Relaxed structures: P-3m1 La2O2S(0001) on Cmcm Ta3N5(001)

6 cells of La2O2S(0001) on 4 of Ta3N5(001), with [11-20] along [100]; the film is strained by −2.5% and −4.2% in the plane and +3.0% along its normal. The learned potential PET-MAD placed the film on the substrate, for up to three pairs of terminations. DFT then relaxed up to 6 Å on each side of the interface, with the rest of the substrate held and the rest of the film rigid, and the same atoms of each slab alone.

The strained slab of P-3m1 La2O2S(0001) alone (36 La, 36 O and 18 S atoms), relaxed in r2SCAN+rVV10:
90
Lattice="3.874 0 0 0 20.4808 0 0 0 33.6" pbc="T T F"
O 2.902 0.598 7.03
O 0.965 4.011 7.03
O 2.902 7.425 7.03
O 0.965 10.838 7.03
O 2.902 14.251 7.03
O 0.965 17.665 7.03
La 0.965 1.746 7.663
La 2.902 5.159 7.663
La 0.965 8.572 7.663
La 2.902 11.986 7.663
La 0.965 15.399 7.663
La 2.902 18.813 7.663
S 2.902 2.885 9.654
S 0.965 6.299 9.654
S 2.902 9.712 9.654
S 0.965 13.126 9.654
S 2.902 16.539 9.654
S 0.965 19.953 9.654
La 2.901 0.613 11.646
La 0.964 4.027 11.646
La 2.901 7.44 11.646
La 0.964 10.854 11.646
La 2.901 14.267 11.646
La 0.964 17.681 11.646
O 0.965 1.765 12.321
O 2.902 5.179 12.321
O 0.965 8.592 12.321
O 2.902 12.006 12.321
O 0.965 15.419 12.321
O 2.902 18.832 12.321
O 2.899 0.606 14.135
O 0.962 4.019 14.135
O 2.899 7.433 14.135
O 0.962 10.846 14.135
O 2.899 14.259 14.135
O 0.962 17.673 14.135
La 0.964 1.755 14.807
La 2.901 5.168 14.807
La 0.964 8.582 14.807
La 2.901 11.995 14.807
La 0.964 15.408 14.807
La 2.901 18.822 14.807
S 2.901 2.892 16.798
S 0.964 6.305 16.798
S 2.901 9.718 16.798
S 0.964 13.132 16.798
S 2.901 16.545 16.798
S 0.964 19.959 16.798
La 2.901 0.617 18.791
La 0.964 4.03 18.791
La 2.901 7.444 18.791
La 0.964 10.857 18.791
La 2.901 14.271 18.791
La 0.964 17.684 18.791
O 0.965 1.765 19.463
O 2.902 5.179 19.463
O 0.965 8.592 19.463
O 2.902 12.006 19.463
O 0.965 15.419 19.463
O 2.902 18.832 19.463
O 2.899 0.606 21.277
O 0.962 4.019 21.277
O 2.899 7.433 21.277
O 0.962 10.846 21.277
O 2.899 14.259 21.277
O 0.962 17.673 21.277
La 0.959 1.759 21.945
La 2.896 5.173 21.945
La 0.959 8.586 21.945
La 2.896 12 21.945
La 0.959 15.413 21.945
La 2.896 18.827 21.945
S 2.899 2.896 23.943
S 0.962 6.31 23.943
S 2.899 9.723 23.943
S 0.962 13.136 23.943
S 2.899 16.55 23.943
S 0.962 19.963 23.943
La 2.9 0.625 25.949
La 0.963 4.038 25.949
La 2.9 7.451 25.949
La 0.963 10.865 25.949
La 2.9 14.278 25.949
La 0.963 17.692 25.949
O 0.965 1.772 26.579
O 2.902 5.185 26.579
O 0.965 8.599 26.579
O 2.902 12.012 26.579
O 0.965 15.426 26.579
O 2.902 18.839 26.579
